Relaxed structures from a DFT study of BuOH adsorbed on W(110), with half a layer of O in threefold hollows (2×1)

They can include metastable forms and reference structures, such as a clean host or a free molecule. Learned potentials proposed many of the starting structures, and made any amorphous part.

A slab (C4H10O9W64), relaxed in r2SCAN+rVV10 with the first 32 atoms held:
87
Lattice="10.9511 0 0 -3.6504 10.3248 0 0 0 29" pbc="T T F"
W 0.913 1.291 5
W 3.65 1.291 5
W 6.388 1.291 5
W 9.126 1.291 5
W 0 3.872 5
W 2.738 3.872 5
W 5.476 3.872 5
W 8.213 3.872 5
W -0.913 6.453 5
W 1.825 6.453 5
W 4.563 6.453 5
W 7.301 6.453 5
W -1.825 9.034 5
W 0.913 9.034 5
W 3.65 9.034 5
W 6.388 9.034 5
W 0 0 7.235
W 2.738 0 7.235
W 5.476 0 7.235
W 8.213 0 7.235
W -0.913 2.581 7.235
W 1.825 2.581 7.235
W 4.563 2.581 7.235
W 7.301 2.581 7.235
W -1.825 5.162 7.235
W 0.913 5.162 7.235
W 3.65 5.162 7.235
W 6.388 5.162 7.235
W -2.738 7.744 7.235
W 0 7.744 7.235
W 2.738 7.744 7.235
W 5.476 7.744 7.235
W 0.903 1.3 9.496
W 3.631 1.299 9.458
W 6.374 1.301 9.5
W 9.104 1.305 9.462
W -0.01 3.879 9.495
W 2.727 3.888 9.475
W 5.455 3.891 9.508
W 8.192 3.881 9.457
W -0.921 6.462 9.491
W 1.823 6.457 9.47
W 4.556 6.463 9.508
W 7.284 6.466 9.455
W -1.834 9.044 9.497
W 0.896 9.044 9.457
W 3.642 9.046 9.496
W 6.373 9.056 9.451
W 2.645 7.826 11.648
W 5.376 0.081 11.665
W 10.851 0.085 11.659
W 1.83 2.545 11.707
W 4.458 2.649 11.658
W 7.305 2.558 11.719
W 9.926 2.658 11.663
W 0.895 5.123 11.686
W 6.404 5.139 11.703
W 9.011 5.247 11.655
W 0.017 7.715 11.706
W 5.501 7.733 11.693
W 8.125 7.831 11.653
W -0.895 10.295 11.715
W 4.574 10.305 11.716
W 3.515 5.21 11.801
O 1.333 0.896 12.856
O 6.802 0.903 12.866
O 0.421 3.474 12.859
O 5.885 3.49 12.865
O -0.48 6.056 12.855
O 5.119 6.143 12.893
O -1.397 8.644 12.858
O 4.085 8.647 12.854
O 3.282 5.016 14.036
H 4.087 5.496 14.305
H 1.646 7.169 14.32
H 1.347 4.722 14.617
C 2.224 5.231 15.014
H 4.016 7.388 15.14
H 2.574 9.407 15.073
C 1.972 6.7 15.26
C 3.163 7.465 15.824
H 2.538 4.719 15.928
H 1.116 6.778 15.941
C 2.843 8.94 16.024
H 3.7 9.483 16.424
H 2.006 9.07 16.714
H 3.472 7.01 16.773

A slab (C4H10O9W64), relaxed in r2SCAN+rVV10 with the first 32 atoms held:
87
Lattice="10.9511 0 0 -3.6504 10.3248 0 0 0 29" pbc="T T F"
W 0.913 1.291 5
W 3.65 1.291 5
W 6.388 1.291 5
W 9.126 1.291 5
W 0 3.872 5
W 2.738 3.872 5
W 5.476 3.872 5
W 8.213 3.872 5
W -0.913 6.453 5
W 1.825 6.453 5
W 4.563 6.453 5
W 7.301 6.453 5
W -1.825 9.034 5
W 0.913 9.034 5
W 3.65 9.034 5
W 6.388 9.034 5
W 0 0 7.235
W 2.738 0 7.235
W 5.476 0 7.235
W 8.213 0 7.235
W -0.913 2.581 7.235
W 1.825 2.581 7.235
W 4.563 2.581 7.235
W 7.301 2.581 7.235
W -1.825 5.162 7.235
W 0.913 5.162 7.235
W 3.65 5.162 7.235
W 6.388 5.162 7.235
W -2.738 7.744 7.235
W 0 7.744 7.235
W 2.738 7.744 7.235
W 5.476 7.744 7.235
W 0.902 1.3 9.495
W 3.632 1.298 9.457
W 6.375 1.3 9.499
W 9.104 1.304 9.461
W -0.01 3.88 9.495
W 2.726 3.889 9.475
W 5.455 3.892 9.507
W 8.193 3.882 9.457
W -0.92 6.462 9.493
W 1.823 6.457 9.472
W 4.555 6.464 9.509
W 7.284 6.467 9.455
W -1.834 9.044 9.497
W 0.896 9.043 9.457
W 3.642 9.046 9.497
W 6.374 9.056 9.451
W 4.453 2.647 11.65
W 2.647 7.827 11.649
W 5.377 0.077 11.667
W 10.849 0.087 11.658
W 1.823 2.543 11.699
W 7.306 2.558 11.715
W 9.925 2.658 11.664
W 0.898 5.126 11.696
W 6.401 5.142 11.703
W 9.009 5.249 11.655
W 0.021 7.714 11.712
W 5.5 7.734 11.695
W 8.126 7.831 11.654
W -0.895 10.294 11.714
W 4.574 10.306 11.716
W 3.517 5.192 11.806
O 1.338 0.899 12.858
O 6.801 0.904 12.866
O 0.416 3.477 12.86
O 5.896 3.487 12.861
O -0.486 6.056 12.854
O 5.109 6.15 12.894
O -1.399 8.645 12.858
O 4.081 8.647 12.853
O 3.252 5.065 14.021
H 4.06 5.513 14.329
H 3.854 2.447 14.447
H 1.777 3.796 14.629
C 2.718 4.163 15.033
H 6.182 1.838 15.214
H 5.484 4.218 15.253
C 3.679 3.043 15.355
C 5.009 3.505 15.936
H 2.506 4.777 15.913
H 3.174 2.37 16.058
C 5.968 2.343 16.158
H 6.915 2.684 16.578
H 5.54 1.607 16.844
H 4.826 4.034 16.878

A slab (C4H10O9W64), relaxed in r2SCAN+rVV10 with the first 32 atoms held:
87
Lattice="10.9511 0 0 -3.6504 10.3248 0 0 0 29" pbc="T T F"
W 0.913 1.291 5
W 3.65 1.291 5
W 6.388 1.291 5
W 9.126 1.291 5
W 0 3.872 5
W 2.738 3.872 5
W 5.476 3.872 5
W 8.213 3.872 5
W -0.913 6.453 5
W 1.825 6.453 5
W 4.563 6.453 5
W 7.301 6.453 5
W -1.825 9.034 5
W 0.913 9.034 5
W 3.65 9.034 5
W 6.388 9.034 5
W 0 0 7.235
W 2.738 0 7.235
W 5.476 0 7.235
W 8.213 0 7.235
W -0.913 2.581 7.235
W 1.825 2.581 7.235
W 4.563 2.581 7.235
W 7.301 2.581 7.235
W -1.825 5.162 7.235
W 0.913 5.162 7.235
W 3.65 5.162 7.235
W 6.388 5.162 7.235
W -2.738 7.744 7.235
W 0 7.744 7.235
W 2.738 7.744 7.235
W 5.476 7.744 7.235
W 6.374 9.058 9.449
W 0.903 1.301 9.495
W 3.631 1.297 9.458
W 6.374 1.3 9.5
W 9.104 1.306 9.461
W -0.01 3.881 9.496
W 2.726 3.889 9.477
W 5.455 3.891 9.507
W 8.192 3.881 9.456
W -0.921 6.462 9.491
W 1.823 6.456 9.472
W 4.554 6.464 9.509
W 7.283 6.468 9.455
W -1.834 9.044 9.497
W 0.897 9.043 9.458
W 3.642 9.046 9.496
W 5.377 0.076 11.669
W 10.85 0.088 11.658
W 1.826 2.542 11.703
W 4.458 2.639 11.653
W 7.305 2.56 11.717
W 9.927 2.662 11.664
W 0.899 5.124 11.697
W 6.4 5.141 11.703
W 9.007 5.247 11.651
W 0.021 7.715 11.708
W 5.501 7.74 11.69
W 2.646 7.818 11.653
W 8.125 7.835 11.651
W -0.896 10.294 11.715
W 4.573 10.307 11.714
W 3.514 5.194 11.806
O -0.5 6.06 12.847
O 1.334 0.897 12.858
O 6.801 0.906 12.864
O 0.42 3.478 12.864
O 5.887 3.487 12.861
O 5.118 6.163 12.89
O -1.396 8.644 12.859
O 4.084 8.652 12.853
O 3.44 4.861 14.002
H 4.155 5.454 14.292
H 0.851 5.7 14.63
H 2.039 3.591 14.774
H 2.846 7.239 14.794
C 2.557 4.494 15.096
H 0.525 8.132 15.087
C 1.59 5.607 15.431
C 2.25 6.96 15.671
H 3.208 4.248 15.939
C 1.224 8.056 15.925
H 1.704 9.029 16.046
H 1.03 5.296 16.321
H 2.95 6.893 16.512
H 0.638 7.851 16.824

A slab (C4H10O9W64), relaxed in r2SCAN+rVV10 with the first 32 atoms held:
87
Lattice="10.9511 0 0 -3.6504 10.3248 0 0 0 29" pbc="T T F"
W 0.913 1.291 5
W 3.65 1.291 5
W 6.388 1.291 5
W 9.126 1.291 5
W 0 3.872 5
W 2.738 3.872 5
W 5.476 3.872 5
W 8.213 3.872 5
W -0.913 6.453 5
W 1.825 6.453 5
W 4.563 6.453 5
W 7.301 6.453 5
W -1.825 9.034 5
W 0.913 9.034 5
W 3.65 9.034 5
W 6.388 9.034 5
W 0 0 7.235
W 2.738 0 7.235
W 5.476 0 7.235
W 8.213 0 7.235
W -0.913 2.581 7.235
W 1.825 2.581 7.235
W 4.563 2.581 7.235
W 7.301 2.581 7.235
W -1.825 5.162 7.235
W 0.913 5.162 7.235
W 3.65 5.162 7.235
W 6.388 5.162 7.235
W -2.738 7.744 7.235
W 0 7.744 7.235
W 2.738 7.744 7.235
W 5.476 7.744 7.235
W 0.902 1.3 9.494
W 3.632 1.298 9.456
W 6.375 1.301 9.5
W 9.104 1.305 9.461
W -0.01 3.88 9.495
W 2.726 3.89 9.475
W 5.455 3.892 9.508
W 8.192 3.882 9.457
W -0.92 6.462 9.493
W 1.823 6.457 9.472
W 4.555 6.465 9.509
W 7.284 6.468 9.455
W -1.834 9.043 9.497
W 0.896 9.043 9.457
W 3.642 9.046 9.497
W 6.374 9.057 9.452
W 5.376 0.076 11.668
W 10.848 0.087 11.659
W 1.82 2.544 11.693
W 4.453 2.644 11.65
W 7.304 2.558 11.717
W 9.923 2.658 11.663
W 0.899 5.126 11.697
W 6.402 5.142 11.703
W 9.011 5.248 11.654
W 0.022 7.713 11.713
W 5.5 7.736 11.694
W 2.647 7.825 11.653
W 8.126 7.832 11.654
W -0.896 10.293 11.709
W 4.572 10.306 11.717
W 3.517 5.197 11.804
O 1.344 0.899 12.858
O 6.799 0.905 12.867
O 0.417 3.473 12.859
O 5.895 3.493 12.863
O -0.486 6.055 12.855
O 5.113 6.152 12.892
O -1.397 8.644 12.858
O 4.081 8.649 12.854
O 3.312 5.004 14.027
H 3.586 2.372 14.099
H 4.147 5.396 14.335
H 1.701 3.934 14.661
H 3.509 0.022 14.955
C 2.722 4.099 15.001
C 3.481 2.798 15.111
H 4.501 2.971 15.471
H 1.734 1.654 15.592
C 3.463 0.429 15.969
C 2.753 1.776 15.974
H 2.688 4.635 15.953
H 4.489 0.521 16.335
H -0.708 10.026 16.591
H 2.664 2.154 16.999

A slab (C4H10O9W64), relaxed in r2SCAN+rVV10 with the first 32 atoms held:
87
Lattice="10.9511 0 0 -3.6504 10.3248 0 0 0 29" pbc="T T F"
W 0.913 1.291 5
W 3.65 1.291 5
W 6.388 1.291 5
W 9.126 1.291 5
W 0 3.872 5
W 2.738 3.872 5
W 5.476 3.872 5
W 8.213 3.872 5
W -0.913 6.453 5
W 1.825 6.453 5
W 4.563 6.453 5
W 7.301 6.453 5
W -1.825 9.034 5
W 0.913 9.034 5
W 3.65 9.034 5
W 6.388 9.034 5
W 0 0 7.235
W 2.738 0 7.235
W 5.476 0 7.235
W 8.213 0 7.235
W -0.913 2.581 7.235
W 1.825 2.581 7.235
W 4.563 2.581 7.235
W 7.301 2.581 7.235
W -1.825 5.162 7.235
W 0.913 5.162 7.235
W 3.65 5.162 7.235
W 6.388 5.162 7.235
W -2.738 7.744 7.235
W 0 7.744 7.235
W 2.738 7.744 7.235
W 5.476 7.744 7.235
W 0.904 1.302 9.498
W 3.636 1.313 9.452
W 6.38 1.3 9.497
W 9.11 1.298 9.457
W -0.013 3.881 9.5
W 2.716 3.885 9.461
W 5.465 3.881 9.494
W 8.195 3.878 9.456
W -0.933 6.473 9.507
W 1.804 6.463 9.457
W 4.553 6.461 9.495
W 7.289 6.472 9.475
W -1.833 9.046 9.51
W 0.896 9.05 9.455
W 3.643 9.043 9.493
W 6.386 9.038 9.472
W 9.016 5.222 11.649
W 5.388 0.088 11.654
W 10.86 0.078 11.655
W 7.317 2.549 11.708
W 1.835 2.561 11.717
W 4.46 2.668 11.659
W 9.94 2.656 11.667
W 0.918 5.139 11.715
W 6.381 5.123 11.691
W 3.536 5.239 11.663
W 0.014 7.724 11.702
W 5.463 7.707 11.699
W 2.623 7.83 11.654
W -0.888 10.316 11.695
W 4.585 10.294 11.713
W 8.079 7.774 11.804
O 1.342 0.905 12.855
O 6.816 0.9 12.859
O 0.411 3.486 12.866
O 5.909 3.481 12.859
O -0.487 6.076 12.86
O 4.98 6.054 12.86
O 4.075 8.636 12.855
O -1.28 8.732 12.892
O 7.896 7.527 14.031
H 8.293 4.889 14.053
H -2.224 7.931 14.337
H 6.351 6.352 14.641
H 8.392 2.546 14.887
C 7.362 6.567 14.984
C 8.195 5.311 15.069
H -1.737 5.539 15.398
H 6.535 4.058 15.594
C 8.35 2.941 15.907
C 7.556 4.241 15.945
H 7.297 7.079 15.948
H 9.378 3.094 16.243
H 7.894 2.176 16.536
H 7.476 4.605 16.976

A slab (C4H10O9W64), relaxed in rev-vdW-DF2 with the first 32 atoms held:
87
Lattice="10.9873 0 0 -3.6624 10.3589 0 0 0 29.0957" pbc="T T F"
W 0.916 1.295 5.017
W 3.662 1.295 5.017
W 6.409 1.295 5.017
W 9.156 1.295 5.017
W 0 3.885 5.017
W 2.747 3.885 5.017
W 5.494 3.885 5.017
W 8.24 3.885 5.017
W -0.916 6.474 5.017
W 1.831 6.474 5.017
W 4.578 6.474 5.017
W 7.325 6.474 5.017
W -1.831 9.064 5.017
W 0.916 9.064 5.017
W 3.662 9.064 5.017
W 6.409 9.064 5.017
W 0 0 7.259
W 2.747 0 7.259
W 5.494 0 7.259
W 8.24 0 7.259
W -0.916 2.59 7.259
W 1.831 2.59 7.259
W 4.578 2.59 7.259
W 7.325 2.59 7.259
W -1.831 5.179 7.259
W 0.916 5.179 7.259
W 3.662 5.179 7.259
W 6.409 5.179 7.259
W -2.747 7.77 7.259
W 0 7.77 7.259
W 2.747 7.77 7.259
W 5.494 7.77 7.259
W 0.905 1.305 9.523
W 3.643 1.303 9.486
W 6.395 1.304 9.528
W 9.134 1.31 9.489
W -0.011 3.892 9.524
W 2.734 3.904 9.503
W 5.472 3.905 9.535
W 8.218 3.896 9.485
W -0.924 6.483 9.522
W 1.829 6.479 9.5
W 4.567 6.484 9.54
W 7.307 6.49 9.484
W -1.841 9.074 9.526
W 0.898 9.075 9.486
W 3.654 9.076 9.526
W 6.394 9.088 9.479
W 5.39 0.084 11.704
W 10.881 0.093 11.696
W 1.823 2.556 11.731
W 7.324 2.571 11.746
W 4.463 2.661 11.687
W 9.953 2.673 11.7
W 0.894 5.146 11.726
W 6.416 5.163 11.734
W 9.034 5.272 11.694
W 0.016 7.744 11.744
W 5.513 7.765 11.727
W 2.652 7.858 11.687
W 8.148 7.865 11.69
W -0.903 10.333 11.746
W 4.583 10.344 11.748
W 3.519 5.214 11.843
O 1.344 0.905 12.903
O 6.827 0.912 12.91
O 0.418 3.491 12.904
O 5.918 3.503 12.905
O -0.487 6.081 12.899
O 5.129 6.175 12.936
O -1.4 8.678 12.902
O 4.096 8.681 12.898
O 3.268 5.091 14.072
H 4.098 5.531 14.371
H 3.752 2.443 14.489
H 1.729 3.898 14.705
C 2.701 4.216 15.098
H 6.049 1.668 15.316
H 5.487 4.099 15.341
C 3.601 3.037 15.412
C 4.952 3.412 16.019
H 2.534 4.847 15.986
H 3.046 2.377 16.103
C 5.835 2.189 16.262
H 6.796 2.473 16.712
H 5.343 1.474 16.939
H 4.786 3.956 16.965

A slab (C4H10O9W64), relaxed in vdW-DF2 with the first 32 atoms held:
87
Lattice="11.2424 0 0 -3.7475 10.5994 0 0 0 29.7714" pbc="T T F"
W 0.937 1.325 5.133
W 3.747 1.325 5.133
W 6.558 1.325 5.133
W 9.369 1.325 5.133
W 0 3.975 5.133
W 2.811 3.975 5.133
W 5.622 3.975 5.133
W 8.431 3.975 5.133
W -0.937 6.625 5.133
W 1.873 6.625 5.133
W 4.684 6.625 5.133
W 7.495 6.625 5.133
W -1.874 9.274 5.133
W 0.937 9.274 5.133
W 3.747 9.274 5.133
W 6.558 9.274 5.133
W 0 0 7.428
W 2.811 0 7.428
W 5.622 0 7.428
W 8.431 0 7.428
W -0.937 2.65 7.428
W 1.873 2.65 7.428
W 4.684 2.65 7.428
W 7.495 2.65 7.428
W -1.874 5.299 7.428
W 0.937 5.299 7.428
W 3.747 5.299 7.428
W 6.558 5.299 7.428
W -2.811 7.95 7.428
W 0 7.95 7.428
W 2.811 7.95 7.428
W 5.622 7.95 7.428
W 0.928 1.335 9.748
W 3.728 1.334 9.707
W 9.347 1.341 9.712
W -0.009 3.983 9.749
W 2.798 3.995 9.724
W 8.41 3.986 9.708
W -0.944 6.634 9.747
W 1.871 6.631 9.721
W 7.477 6.641 9.706
W 0.919 9.286 9.708
W 6.542 9.299 9.701
W 6.547 1.334 9.754
W 5.602 3.996 9.759
W 4.676 6.634 9.767
W -1.881 9.284 9.751
W 3.741 9.287 9.752
W 5.507 0.085 11.978
W 11.124 0.094 11.97
W 1.885 2.605 12.008
W 7.513 2.62 12.026
W 4.558 2.724 11.957
W 10.177 2.734 11.976
W 0.932 5.256 12.002
W 6.585 5.272 12.012
W 9.235 5.392 11.968
W 0.035 7.915 12.022
W 5.659 7.934 12.006
W 2.703 8.042 11.962
W 8.328 8.047 11.963
W -0.905 10.563 12.024
W 4.709 10.575 12.027
W 3.589 5.335 12.108
O 1.379 0.914 13.182
O 6.987 0.92 13.192
O 0.438 3.561 13.187
O 6.058 3.572 13.185
O -0.494 6.21 13.178
O 5.247 6.303 13.211
O -1.429 8.867 13.181
O 4.194 8.87 13.179
O 3.319 5.24 14.451
H 4.14 5.68 14.748
H 3.808 2.562 14.934
H 1.802 4.03 15.137
C 2.767 4.355 15.518
H 6.165 1.819 15.677
H 5.574 4.245 15.687
C 3.688 3.177 15.835
C 5.073 3.57 16.389
H 2.611 4.994 16.39
C 5.98 2.345 16.617
H 3.161 2.547 16.564
H 6.947 2.646 17.026
H 5.522 1.641 17.317
H 4.941 4.119 17.329
